Relaxed structures from a DFT study of gaseous AsH2Ph; name: phenylarsine

They can include metastable forms and fragments. An ion may have rearranged or come apart. Learned potentials proposed many of the starting structures.

The neutral form of AsH2Ph (1 As, 6 C and 7 H atoms, singlet), relaxed in ωB97X-D3(BJ):
14
pbc="F F F"
As 1.453 2.311 0.585
H 0.947 3.097 -0.613
H 0.396 2.906 1.502
C -0.851 0.64 -0.217
C -1.487 -0.57 -0.49
C -0.788 -1.774 -0.362
C 0.548 -1.762 0.037
C 1.184 -0.547 0.309
C 0.492 0.663 0.185
H -1.404 1.579 -0.318
H -2.535 -0.576 -0.804
H -1.288 -2.723 -0.575
H 1.1 -2.701 0.138
H 2.233 -0.542 0.622

The cation of AsH2Ph (1 As, 6 C and 7 H atoms, charge +1, doublet), relaxed in ωB97X-D3(BJ):
14
pbc="F F F"
As 1.074 -2.414 0.272
H 0.844 -2.885 1.678
H 2.554 -2.307 0.059
C 0.849 0.159 -0.895
C 0.26 1.402 -1.057
C -0.892 1.731 -0.324
C -1.465 0.819 0.578
C -0.892 -0.43 0.752
C 0.294 -0.748 0.043
H 1.742 -0.107 -1.468
H 0.69 2.124 -1.756
H -1.356 2.712 -0.464
H -2.364 1.092 1.136
H -1.339 -1.149 1.445
